Relaxed point defects in CaGaGeN3 (Cc)

Each is one defect in a periodic cell, named by the atoms that it adds and removes. Nearby atoms may have rearranged, and its site needn't be the most stable one. Unless it was free, the lattice is the bulk crystal's, which may come from another functional.

Cu in place of one Ga atom (Ca12CuGa11Ge12N36, charge -2), loosely relaxed in r2SCAN:
72
Lattice="10.1624 0 -0.0043 -0.0137 0 -10.4144 5.0743 8.7948 -5.2094" pbc="T T T"
N 7.132 7.95 -13.554
N 13.197 8.098 -13.642
N 10.128 7.406 -13.174
Ca 5.052 6.949 -13
Ge 8.411 6.789 -12.871
Ga 11.952 6.787 -12.842
N 3.015 3.588 -11.094
N 8.086 6.608 -11.028
N 12.31 6.745 -10.992
N 6.891 3.813 -10.911
N 5.066 1.19 -10.534
N 9.914 4.139 -10.546
N 5.061 7.227 -10.546
Ca 10.23 1.879 -10.425
Ca 4.813 4.87 -10.368
Ca 10.225 7.537 -10.393
Ge 3.376 1.953 -10.308
Ga 6.789 2.011 -10.252
Ge 8.279 4.877 -10.281
Cu 11.752 4.904 -10.298
Ga 6.84 7.872 -10.254
Ge 13.513 7.908 -10.295
N 3.095 2.154 -8.43
N 8.044 5.136 -8.416
N 13.193 8.095 -8.427
N 7.14 2.12 -8.345
N 12.259 5.043 -8.313
N 7.147 7.978 -8.348
N 10.164 1.646 -7.972
Ca 10.191 4.081 -8.007
N 5.038 4.569 -7.915
N 10.125 7.438 -7.911
Ca 5.116 0.988 -7.83
Ca 5.074 6.952 -7.843
Ga 1.775 0.94 -7.661
Ge 8.454 1 -7.673
Ge 3.328 3.876 -7.669
Ge 8.402 6.801 -7.658
Ga 11.946 6.774 -7.653
Ga 6.805 3.875 -7.63
N 2.088 0.827 -5.761
N 8.2 0.846 -5.807
N 3.062 3.644 -5.803
N 8.079 6.589 -5.808
N 7.114 3.766 -5.719
N 12.262 6.719 -5.739
N 5.086 1.215 -5.362
N 10.133 4.309 -5.426
N 5.041 7.215 -5.381
Ca 10.236 1.954 -5.243
Ca 5.058 4.839 -5.24
Ca 10.161 7.627 -5.222
Ge 3.397 1.94 -5.082
Ge 8.423 4.894 -5.056
Ga 11.931 4.93 -5.074
Ge 13.514 7.902 -5.075
Ga 6.831 1.994 -5.033
Ga 6.824 7.851 -5.041
N 3.085 2.139 -3.241
N 12.276 5.038 -3.19
N 8.13 5.079 -3.191
N 7.126 2.121 -3.12
N 10.156 1.669 -2.768
N 5.031 4.591 -2.825
Ca 5.105 1.005 -2.606
Ge 8.448 0.999 -2.467
Ge 3.36 3.85 -2.484
Ca 10.237 4.082 -2.478
Ga 1.768 0.947 -2.443
Ga 6.772 3.889 -2.422
N 8.158 0.818 -0.609
N 2.105 0.786 -0.549

Cu in place of one Ga atom (Ca12CuGa11Ge12N36, atomic moments summing to 1.7 μB), loosely relaxed in r2SCAN:
72
Lattice="10.1624 0 -0.0043 -0.0137 0 -10.4144 5.0743 8.7948 -5.2094" pbc="T T T"
N 7.135 7.962 -13.56
N 13.191 8.049 -13.629
N 10.124 7.456 -13.159
Ca 5.072 6.921 -13.033
Ge 8.412 6.809 -12.878
Ga 11.914 6.786 -12.845
N 3.003 3.612 -11.057
N 8.098 6.63 -11.026
N 7.105 3.767 -10.939
N 12.211 6.717 -10.937
N 5.071 1.271 -10.553
N 5.033 7.172 -10.567
N 10.076 4.285 -10.549
Ca 10.223 1.891 -10.43
Ca 4.994 4.787 -10.434
Ca 10.159 7.711 -10.417
Ge 3.362 1.95 -10.296
Ge 8.354 4.943 -10.258
Cu 11.855 4.919 -10.269
Ga 6.806 7.864 -10.254
Ge 13.502 7.857 -10.268
Ga 6.835 1.989 -10.242
N 3.039 2.164 -8.44
N 8.107 5.118 -8.403
N 12.233 5.069 -8.375
N 7.129 7.963 -8.354
N 13.21 8.065 -8.415
N 7.145 2.104 -8.341
N 10.13 1.638 -7.967
N 5.041 4.542 -7.967
N 10.117 7.491 -7.949
Ca 5.091 1.05 -7.83
Ca 10.171 4.025 -7.829
Ca 5.077 6.918 -7.821
Ga 1.743 0.934 -7.654
Ge 8.432 0.956 -7.675
Ge 3.34 3.867 -7.708
Ge 8.413 6.822 -7.664
Ga 11.908 6.827 -7.662
Ga 6.82 3.862 -7.64
N 3.01 3.677 -5.855
N 2.056 0.825 -5.754
N 8.132 0.763 -5.817
N 8.11 6.608 -5.816
N 12.238 6.702 -5.761
N 7.135 3.762 -5.736
N 5.049 1.313 -5.369
N 10.128 4.265 -5.366
N 5.046 7.157 -5.351
Ca 10.176 1.885 -5.219
Ca 5.061 4.776 -5.215
Ca 10.163 7.697 -5.218
Ge 3.341 1.976 -5.095
Ge 8.418 4.913 -5.065
Ga 11.914 4.938 -5.058
Ge 13.516 7.854 -5.07
Ga 6.829 1.994 -5.041
Ga 6.823 7.844 -5.045
N 3.034 2.172 -3.248
N 12.266 5.042 -3.168
N 8.124 5.105 -3.207
N 7.149 2.102 -3.135
N 10.142 1.655 -2.743
N 5.051 4.54 -2.747
Ca 5.084 1.078 -2.61
Ca 10.202 4.039 -2.61
Ge 8.445 0.969 -2.456
Ge 3.348 3.856 -2.47
Ga 1.753 0.936 -2.45
Ga 6.831 3.865 -2.435
N 2.095 0.793 -0.554
N 8.171 0.774 -0.596

Cu in place of one Ga atom (Ca12CuGa11Ge12N36, charge +2, atomic moments summing to 1.6 μB), loosely relaxed in r2SCAN:
72
Lattice="10.1624 0 -0.0043 -0.0137 0 -10.4144 5.0743 8.7948 -5.2094" pbc="T T T"
N 7.155 7.982 -13.565
N 13.192 8.023 -13.636
N 10.129 7.47 -13.131
Ca 5.093 6.919 -13.043
Ge 8.41 6.812 -12.879
Ga 11.904 6.787 -12.877
N 3.008 3.68 -11.017
N 7.191 3.74 -10.957
N 8.104 6.632 -11.025
N 12.232 6.664 -10.928
N 5.032 1.348 -10.584
N 10.136 4.316 -10.564
N 5.045 7.154 -10.575
Ca 10.16 1.869 -10.434
Ca 5.071 4.774 -10.431
Ca 10.153 7.735 -10.42
Ge 3.317 1.963 -10.268
Cu 11.873 4.924 -10.263
Ge 8.377 4.96 -10.258
Ge 13.538 7.844 -10.259
Ga 6.829 1.982 -10.245
Ga 6.81 7.869 -10.248
N 3.008 2.18 -8.425
N 8.15 5.101 -8.408
N 12.293 5.085 -8.423
N 7.145 7.965 -8.353
N 13.222 8.05 -8.421
N 7.123 2.085 -8.35
N 5.069 4.536 -7.966
N 10.131 7.492 -7.964
N 10.103 1.637 -7.95
Ca 5.065 1.068 -7.805
Ca 10.205 4.015 -7.786
Ca 5.096 6.913 -7.802
Ge 8.406 0.935 -7.69
Ge 3.381 3.862 -7.7
Ge 8.43 6.823 -7.668
Ga 11.91 6.851 -7.669
Ga 1.719 0.939 -7.641
Ga 6.847 3.846 -7.645
N 3.01 3.692 -5.859
N 8.065 0.705 -5.839
N 8.129 6.62 -5.821
N 12.234 6.682 -5.778
N 2.026 0.836 -5.739
N 7.161 3.744 -5.748
N 5.021 1.33 -5.353
N 10.128 4.25 -5.34
N 5.055 7.144 -5.337
Ca 10.122 1.862 -5.213
Ca 5.085 4.759 -5.207
Ca 10.172 7.742 -5.225
Ge 3.311 1.989 -5.087
Ge 8.419 4.922 -5.072
Ga 11.91 4.934 -5.061
Ge 13.52 7.83 -5.08
Ga 6.813 1.987 -5.043
Ga 6.831 7.853 -5.049
N 3 2.198 -3.232
N 12.249 5.049 -3.167
N 8.11 5.117 -3.219
N 7.143 2.093 -3.146
N 10.123 1.643 -2.729
Ca 10.179 4.022 -2.66
N 5.052 4.523 -2.696
Ca 5.059 1.098 -2.631
Ge 8.428 0.957 -2.457
Ge 3.335 3.88 -2.478
Ga 1.735 0.937 -2.445
Ga 6.85 3.851 -2.443
N 8.128 0.739 -0.603
N 2.059 0.822 -0.544

Cu in place of one Ga atom (Ca12CuGa11Ge12N36, charge +4), loosely relaxed in r2SCAN:
72
Lattice="10.1624 0 -0.0043 -0.0137 0 -10.4144 5.0743 8.7948 -5.2094" pbc="T T T"
N 7.221 8.019 -13.591
N 13.282 8.04 -13.617
Ga 11.872 6.847 -13.271
Ca 5.159 6.936 -13.065
N 10.17 7.514 -13.056
Ge 8.436 6.83 -12.899
N 3.115 3.655 -11.089
N 7.126 3.734 -10.987
N 8.132 6.692 -11.034
N 10.807 5.15 -10.753
N 9.945 4.309 -10.657
N 5.053 1.336 -10.567
N 5.066 7.152 -10.571
Ca 10.211 1.789 -10.388
Ca 5.075 4.747 -10.432
Ca 10.255 7.781 -10.429
Ge 3.351 1.971 -10.275
Ga 6.827 1.968 -10.23
Ge 8.068 5.051 -10.244
Ga 6.874 7.951 -10.246
Ge 13.766 8.061 -10.115
Cu 12.375 4.829 -10.016
N 3.008 2.244 -8.44
N 8.159 5.104 -8.428
N 7.154 7.978 -8.365
N 13.233 8.065 -8.371
N 7.139 2.076 -8.341
N 12.304 5.133 -8.21
N 5.11 4.519 -7.966
N 10.149 7.486 -7.99
N 10.123 1.66 -7.928
Ca 5.052 1.118 -7.8
Ca 5.142 6.878 -7.757
Ga 1.766 0.972 -7.656
Ge 8.434 0.954 -7.693
Ca 10.233 4.055 -7.719
Ge 8.443 6.843 -7.694
Ga 6.863 3.822 -7.625
Ge 3.413 3.89 -7.628
Ga 11.909 6.869 -7.559
N 8.105 6.599 -5.864
N 8.02 0.657 -5.837
N 2.046 0.883 -5.755
N 3.095 3.713 -5.794
N 7.24 3.709 -5.751
N 12.18 6.775 -5.643
N 5.043 1.318 -5.343
Ca 10.165 1.934 -5.281
N 10.172 4.288 -5.329
N 5.077 7.184 -5.346
Ca 5.17 4.793 -5.209
Ca 10.079 7.792 -5.248
Ge 3.346 2.003 -5.061
Ge 8.446 4.933 -5.082
Ga 11.968 4.947 -5.079
Ga 6.857 7.863 -5.065
Ge 13.561 7.874 -5.081
Ga 6.806 1.999 -5.016
N 3.029 2.209 -3.229
N 8.155 5.136 -3.22
N 7.158 2.113 -3.134
N 12.248 5.048 -3.131
N 10.145 1.624 -2.773
Ca 10.201 3.964 -2.823
N 5.081 4.575 -2.768
Ca 5.074 1.1 -2.612
Ge 3.392 3.892 -2.512
Ga 6.842 3.88 -2.484
Ga 1.766 0.955 -2.447
Ge 8.445 1.011 -2.427
N 2.095 0.827 -0.551
N 8.175 0.785 -0.587

Cu in place of one Ga atom (Ca12CuGa11Ge12N36, charge -1, atomic moments summing to 0.9 μB), loosely relaxed in r2SCAN:
72
Lattice="10.1624 0 -0.0043 -0.0137 0 -10.4144 5.0743 8.7948 -5.2094" pbc="T T T"
N 7.148 7.96 -13.56
N 13.196 8.066 -13.628
N 10.133 7.427 -13.155
Ca 5.076 6.941 -13.018
Ge 8.417 6.795 -12.872
Ga 11.939 6.779 -12.832
N 3.023 3.608 -11.069
N 8.094 6.608 -11.027
N 6.976 3.795 -10.924
N 12.276 6.726 -10.946
N 10 4.199 -10.576
N 5.055 7.214 -10.558
N 5.062 1.216 -10.541
Ca 10.222 1.874 -10.43
Ca 4.899 4.844 -10.4
Ca 10.19 7.627 -10.403
Ge 3.368 1.958 -10.307
Ga 6.801 2.002 -10.253
Ge 8.322 4.892 -10.278
Ga 6.834 7.869 -10.257
Ge 13.517 7.89 -10.276
Cu 11.757 4.962 -10.239
N 3.068 2.165 -8.438
N 8.084 5.116 -8.415
N 12.256 5.066 -8.355
N 7.155 7.971 -8.355
N 13.207 8.081 -8.416
N 7.141 2.111 -8.348
N 10.145 1.64 -7.971
Ca 10.178 4.052 -7.897
N 5.045 4.566 -7.938
N 10.129 7.455 -7.925
Ca 5.1 1.014 -7.84
Ca 5.087 6.948 -7.829
Ga 1.763 0.941 -7.659
Ge 8.439 0.976 -7.675
Ge 3.341 3.878 -7.696
Ge 8.414 6.803 -7.665
Ga 6.813 3.866 -7.637
Ga 11.939 6.805 -7.65
N 2.074 0.828 -5.76
N 8.159 0.805 -5.814
N 3.033 3.667 -5.837
N 8.093 6.594 -5.816
N 7.123 3.761 -5.729
N 12.256 6.705 -5.744
N 5.063 1.261 -5.371
N 10.13 4.286 -5.401
N 5.047 7.197 -5.364
Ca 10.203 1.912 -5.236
Ca 5.059 4.817 -5.236
Ca 10.164 7.653 -5.215
Ge 3.369 1.964 -5.093
Ge 8.417 4.9 -5.061
Ga 11.923 4.931 -5.055
Ge 13.516 7.879 -5.068
Ga 6.823 1.993 -5.036
Ga 6.83 7.852 -5.044
N 3.058 2.159 -3.249
N 12.252 5.031 -3.165
N 8.125 5.09 -3.2
N 7.131 2.111 -3.126
N 10.148 1.648 -2.766
N 5.033 4.574 -2.803
Ca 5.086 1.033 -2.607
Ca 10.203 4.036 -2.556
Ge 8.442 0.984 -2.461
Ge 3.352 3.853 -2.469
Ga 1.764 0.941 -2.449
Ga 6.787 3.879 -2.429
N 2.097 0.793 -0.554
N 8.157 0.796 -0.602

Cu in place of one Ga atom (Ca12CuGa11Ge12N36, charge +1, atomic moments summing to 2.4 μB), loosely relaxed in r2SCAN:
72
Lattice="10.1624 0 -0.0043 -0.0137 0 -10.4144 5.0743 8.7948 -5.2094" pbc="T T T"
N 7.147 7.974 -13.558
N 13.191 8.037 -13.641
N 10.131 7.47 -13.141
Ca 5.086 6.93 -13.039
Ge 8.415 6.813 -12.879
Ga 11.912 6.788 -12.879
N 3.019 3.677 -11.027
N 7.169 3.75 -10.956
N 8.112 6.633 -11.022
N 12.26 6.657 -10.958
N 5.037 1.335 -10.584
N 10.115 4.289 -10.553
N 5.052 7.166 -10.57
Ca 10.167 1.862 -10.428
Ca 5.061 4.785 -10.432
Ca 10.174 7.715 -10.422
Ge 3.325 1.968 -10.266
Cu 11.878 4.914 -10.274
Ge 8.376 4.953 -10.254
Ge 13.534 7.849 -10.267
Ga 6.827 1.987 -10.247
Ga 6.821 7.874 -10.246
N 3.023 2.173 -8.421
N 8.117 5.112 -8.407
N 12.243 5.052 -8.382
N 13.21 8.046 -8.426
N 7.131 2.097 -8.349
N 7.139 7.97 -8.347
N 10.112 1.628 -7.961
N 5.049 4.543 -7.969
N 10.124 7.486 -7.964
Ca 5.074 1.065 -7.81
Ca 10.172 4.007 -7.808
Ca 5.091 6.92 -7.806
Ge 8.414 0.943 -7.686
Ge 3.358 3.865 -7.688
Ge 8.421 6.822 -7.666
Ga 11.904 6.827 -7.665
Ga 1.729 0.937 -7.64
Ga 6.826 3.856 -7.64
N 8.082 0.722 -5.834
N 3.023 3.686 -5.841
N 8.124 6.62 -5.816
N 12.23 6.689 -5.77
N 2.037 0.84 -5.739
N 7.146 3.753 -5.741
N 5.029 1.31 -5.356
N 10.126 4.25 -5.358
N 5.053 7.158 -5.347
Ca 10.137 1.87 -5.219
Ca 5.077 4.777 -5.209
Ca 10.17 7.733 -5.218
Ge 3.325 1.985 -5.078
Ge 8.422 4.918 -5.071
Ga 11.908 4.931 -5.064
Ge 13.516 7.838 -5.081
Ga 6.813 1.989 -5.044
Ga 6.83 7.856 -5.042
N 3.019 2.19 -3.223
N 12.251 5.043 -3.171
N 8.121 5.115 -3.215
N 7.145 2.096 -3.146
N 10.126 1.642 -2.738
N 5.056 4.539 -2.718
Ca 5.07 1.082 -2.633
Ca 10.186 4.023 -2.645
Ge 8.429 0.956 -2.463
Ge 3.344 3.882 -2.477
Ga 1.741 0.94 -2.442
Ga 6.846 3.859 -2.445
N 8.129 0.747 -0.61
N 2.066 0.823 -0.541

Cu in place of one Ga atom (Ca12CuGa11Ge12N36, charge +3, atomic moments summing to 0.8 μB), loosely relaxed in r2SCAN:
72
Lattice="10.1624 0 -0.0043 -0.0137 0 -10.4144 5.0743 8.7948 -5.2094" pbc="T T T"
N 7.209 8.011 -13.586
N 13.281 8.042 -13.616
Ga 11.877 6.833 -13.26
Ca 5.154 6.918 -13.075
N 10.166 7.505 -13.067
Ge 8.431 6.823 -12.886
N 3.135 3.636 -11.093
N 7.131 3.724 -10.976
N 8.104 6.682 -11.03
N 9.957 4.374 -10.662
N 10.787 5.313 -10.73
N 5.066 1.278 -10.55
N 5.056 7.149 -10.575
Ca 10.228 1.878 -10.402
Ca 5.096 4.738 -10.419
Ca 10.233 7.749 -10.417
Ge 3.371 1.963 -10.288
Ga 6.827 1.962 -10.236
Ge 8.152 5.016 -10.248
Ga 6.864 7.942 -10.247
Cu 12.389 4.866 -10.053
Ge 13.749 8.045 -10.117
N 3.014 2.23 -8.449
N 8.135 5.106 -8.415
N 7.139 7.976 -8.362
N 13.229 8.065 -8.363
N 7.139 2.078 -8.342
N 12.284 5.128 -8.229
N 5.1 4.526 -7.953
N 10.133 7.492 -7.959
N 10.121 1.677 -7.932
Ca 5.054 1.108 -7.814
Ca 5.132 6.881 -7.751
Ga 1.76 0.972 -7.661
Ge 8.436 0.958 -7.696
Ca 10.225 4.082 -7.739
Ge 8.425 6.835 -7.685
Ga 6.858 3.827 -7.625
Ge 3.396 3.89 -7.649
Ga 11.901 6.86 -7.563
N 8.081 6.591 -5.853
N 8.026 0.662 -5.836
N 2.033 0.882 -5.757
N 3.081 3.706 -5.81
N 7.239 3.701 -5.744
N 12.192 6.78 -5.646
N 5.037 1.309 -5.356
Ca 10.158 1.951 -5.277
N 10.173 4.304 -5.326
N 5.076 7.156 -5.343
Ca 5.159 4.771 -5.217
Ca 10.072 7.754 -5.249
Ge 3.343 1.998 -5.07
Ge 8.443 4.928 -5.068
Ga 11.975 4.949 -5.078
Ga 6.842 7.87 -5.062
Ge 13.575 7.877 -5.081
Ga 6.796 1.988 -5.014
N 3.03 2.2 -3.236
N 8.164 5.123 -3.205
N 7.15 2.097 -3.13
N 12.29 5.046 -3.149
N 10.146 1.638 -2.803
Ca 10.238 3.991 -2.767
N 5.1 4.566 -2.792
Ca 5.067 1.091 -2.607
Ga 1.758 0.956 -2.452
Ge 3.417 3.878 -2.502
Ga 6.852 3.866 -2.469
Ge 8.458 1.016 -2.428
N 2.085 0.831 -0.554
N 8.205 0.793 -0.579
